Relaxed structures from a DFT study of P on Si's site next to a vacancy of Si in SiC (P63mc); 4H polytype, on the hexagonal site of Si and the quasi-cubic site of Si

They can include metastable forms, forms that only their symmetry keeps from distorting, and reference structures, such as a clean host or a free molecule. Many lattices were held, and may come from another functional. Learned potentials proposed many of the starting structures, and made any amorphous part.

A supercell with the defect (80 C, 1 P and 78 Si atoms, charge -2, net moment 1 μB), relaxed in HSE06:
159
Lattice="-6.1558 10.6622 0 7.6948 -2.6655 -10.0772 -12.3116 -5.3311 0" pbc="T T T"
Si 0.023 -5.343 -10.058
Si -1.534 -2.668 -10.076
Si -7.683 2.646 -10.068
C -6.154 -5.329 -8.193
C -3.075 -5.331 -8.189
C -7.699 -2.668 -8.188
C -4.614 -2.663 -8.189
C -1.534 -2.663 -8.184
C 1.539 -2.665 -8.189
C 4.618 -2.659 -8.185
C -9.235 -0.002 -8.189
C -6.156 0 -8.188
C -3.08 0.004 -8.187
C -0.003 0.002 -8.189
C 3.078 0 -8.186
C -10.774 2.663 -8.189
C -7.697 2.663 -8.182
C -1.552 2.672 -8.207
C 1.539 2.664 -8.185
C -6.153 5.336 -8.176
C -3.079 5.325 -8.205
C -0.001 5.331 -8.185
C -4.626 2.677 -8.033
Si -4.615 -6.22 -7.568
Si -3.076 -3.551 -7.567
Si 0 -3.559 -7.555
Si -6.154 -3.55 -7.568
Si -7.684 -0.881 -7.566
Si -4.618 -0.874 -7.566
Si -1.553 -0.879 -7.564
Si 1.534 -0.889 -7.561
Si 4.62 -0.885 -7.556
Si -9.226 1.777 -7.561
Si -6.115 1.798 -7.573
Si -3.131 1.806 -7.585
Si -0.019 1.786 -7.572
Si 3.075 1.778 -7.558
Si -7.686 4.436 -7.561
Si -4.616 4.396 -7.57
Si -1.553 4.436 -7.568
Si 1.537 4.443 -7.56
Si -3.08 7.094 -7.57
Si -0.002 7.106 -7.559
C -7.684 -6.211 -5.658
C -9.235 -3.555 -5.663
C -6.156 -3.553 -5.674
C -3.079 -3.554 -5.667
C -10.776 -0.889 -5.661
C -7.7 -0.891 -5.667
C -4.618 -0.889 -5.656
C -1.538 -0.891 -5.661
C 1.54 -0.888 -5.665
C -12.314 1.778 -5.665
C -9.239 1.774 -5.667
C -3.059 1.764 -5.651
C 0 1.779 -5.668
C -10.772 4.441 -5.674
C -7.697 4.443 -5.655
C -1.544 4.443 -5.663
C -6.16 7.114 -5.657
C -3.078 7.112 -5.671
C -6.182 1.763 -5.645
C -4.62 4.475 -5.642
Si -4.619 -2.666 -5.055
Si -4.619 2.669 -5.087
Si -9.238 5.331 -5.054
Si -9.23 -5.332 -5.041
Si -6.139 -5.322 -5.037
Si -7.694 -2.661 -5.046
Si -1.539 -2.662 -5.038
Si -9.234 0 -5.039
Si -6.162 0.004 -5.038
Si -3.074 0.007 -5.038
Si 0 0.002 -5.044
Si -10.771 2.663 -5.041
Si -7.695 2.658 -5.036
Si -1.545 2.661 -5.04
Si 1.538 2.666 -5.04
Si -6.151 5.336 -5.033
Si -3.085 5.337 -5.034
Si -0.006 5.332 -5.037
Si -4.615 7.996 -5.04
Si -1.541 8 -5.039
C -9.217 -5.337 -3.162
C -7.691 -2.665 -3.165
C -4.622 -2.714 -3.153
C 0.006 -0.001 -3.151
C -13.851 2.68 -3.166
C -10.767 2.667 -3.168
C -4.618 2.665 -3.163
C -9.281 5.351 -3.152
C -10.769 -2.667 -3.148
C -12.311 0.005 -3.146
C -9.233 -0.001 -3.149
C -6.151 -0.012 -3.144
C -3.082 -0.015 -3.144
C -7.703 2.675 -3.144
C -1.535 2.666 -3.145
C -6.174 5.333 -3.142
C -3.074 5.337 -3.143
C -12.24 5.365 -3.134
C -7.699 7.994 -3.145
C -4.617 7.996 -3.149
Si -10.757 -4.446 -2.514
Si -7.673 -4.441 -2.512
Si -12.308 -1.773 -2.515
Si -9.225 -1.78 -2.514
Si -6.165 -1.788 -2.511
Si -3.075 -1.786 -2.495
Si -13.845 0.906 -2.502
Si -10.772 0.9 -2.506
Si -7.694 0.889 -2.517
Si -4.615 0.892 -2.523
Si -1.538 0.887 -2.519
Si -12.3 3.541 -2.464
Si -9.252 3.548 -2.51
Si -15.379 3.554 -2.517
Si -6.154 3.552 -2.521
Si -3.081 3.554 -2.524
P -10.743 6.238 -2.476
Si -7.705 6.226 -2.494
Si -4.619 6.218 -2.517
Si -6.153 8.883 -2.517
C -10.582 6.338 -0.791
C -12.321 3.388 -0.692
C -14.013 6.31 -0.69
C -10.781 -4.452 -0.619
C -12.302 -1.774 -0.62
C -9.222 -1.776 -0.619
C -6.15 -1.774 -0.624
C -13.868 0.865 -0.612
C -10.749 0.876 -0.616
C -7.689 0.889 -0.622
C -4.616 0.89 -0.623
C -1.534 0.898 -0.623
C -15.39 3.543 -0.625
C -3.082 3.542 -0.624
C -9.236 3.552 -0.626
C -6.152 3.551 -0.621
C -7.668 6.21 -0.609
C -4.609 6.214 -0.621
C -9.222 8.92 -0.609
C -6.156 8.881 -0.622
Si -13.845 -2.66 -0.008
Si -10.762 -2.671 -0.005
Si -12.307 0.012 -0.008
Si -6.154 -0.004 -0.004
Si -3.071 0.012 0
Si -0.003 -0.004 -0.004
Si -16.922 2.661 -0.004
Si -13.812 2.679 -0.015
Si -10.817 2.695 -0.012
Si -7.705 2.67 -0.006
Si -4.619 2.66 -0.003
Si -9.267 5.343 -0.034
Si -6.146 5.329 0
Si -3.076 5.32 -0.004
Si -10.767 7.968 -0.031
Si -7.7 7.991 0
